Relaxed crystal structures

HfSeS (P-3m1), relaxed in r2SCAN+D4:
{"group": "P-3m1", "cell": {"a": 3.698, "c": 12.272}, "sites": [["Hf", "1a", 0, 0, 0], ["Hf", "1b", 0, 0, 0.5], ["S", "2d", "1/3", "2/3", 0.1147], ["Se", "2d", "1/3", "2/3", 0.6289]]}

HfS2 (R-3m), relaxed in r2SCAN+D4:
{"group": "R-3m", "cell": {"a": 3.64, "c": 18.273}, "sites": [["Hf", "3a", 0, 0, 0], ["S", "6c", 0, 0, 0.2549]]}

HfS3 (P21/m), relaxed in r2SCAN+D3:
{"group": "P2_1/m", "cell": {"a": 5.098, "b": 3.594, "c": 8.976, "beta": 97.33}, "sites": [["Hf", "2e", 0.2846, 0.25, 0.6548], ["S", "2e", 0.7622, 0.25, 0.5533], ["S", "2e", 0.4708, 0.25, 0.1724], ["S", "2e", 0.8774, 0.25, 0.1697]]}
